Relaxed structures from a DFT study of one Cu atom on free-standing monolayer 1H-MoTe2 with O in place of one Te of the upper face

They can include metastable forms and reference structures, such as a clean host or a free molecule. Learned potentials proposed many of the starting structures, and made any amorphous part.

A slab (CuMo21OTe41, net moment 1 μB), relaxed in r2SCAN+rVV10:
64
Lattice="15.928 3.0653 0 -10.6187 12.2614 0 0 0 18" pbc="T T F"
Te 15.738 3.173 6.908
Te 7.003 11.986 7.235
Te -6.876 12.468 7.235
Te 1.766 3.151 7.323
Te -5.173 9.121 7.271
Te 3.46 12.226 7.326
Te -1.805 3.099 7.399
Te 12.334 3.09 7.411
Te -3.514 6.11 7.447
Te 0.01 6.159 7.425
Te -1.726 9.194 7.449
Te 8.882 9.151 7.444
Te -3.484 12.265 7.432
Te -0.018 12.264 7.429
Te 5.352 3.136 7.454
Te 8.84 3.079 7.494
Te 3.539 6.122 7.485
Te 7.084 6.141 7.507
Te 10.601 6.133 7.459
Te 5.277 9.125 7.45
Te 1.779 9.194 7.469
Cu -8.805 11.217 7.85
Mo 1.49 1.103 9.015
Mo -6.879 10.107 9.046
Mo 5.102 13.487 9.016
Mo 14.282 4.022 9.067
Mo 5.37 1.074 9.206
Mo 3.508 4.034 9.236
Mo 0.014 4.088 9.184
Mo -1.749 7.143 9.24
Mo 12.376 7.131 9.24
Mo -5.286 7.178 9.208
Mo 7.067 10.146 9.209
Mo -3.547 10.198 9.202
Mo 3.57 10.262 9.226
Mo 1.776 13.28 9.191
Mo 7.078 4.104 9.298
Mo 10.626 4.113 9.259
Mo 1.762 7.145 9.262
Mo 5.294 7.142 9.293
Mo 8.871 7.16 9.284
Mo 0.019 10.247 9.25
Mo -1.752 13.273 9.261
O 15.851 3.11 9.944
Te -7.238 12.25 10.754
Te 7.011 12.413 10.755
Te 1.694 2.949 10.994
Te -1.721 2.953 10.954
Te 12.523 3.088 10.959
Te -3.534 6.124 11.022
Te -0.005 6.091 11.036
Te -5.311 9.207 11.021
Te -1.768 9.204 11.018
Te 1.801 9.224 11.032
Te 8.859 9.25 11.034
Te -3.56 12.241 11.023
Te 0.042 12.288 11.046
Te 3.603 12.375 10.99
Te 5.283 3.038 11.059
Te 8.878 3.06 11.067
Te 3.51 6.079 11.055
Te 7.086 6.147 11.092
Te 10.641 6.133 11.078
Te 5.313 9.23 11.054
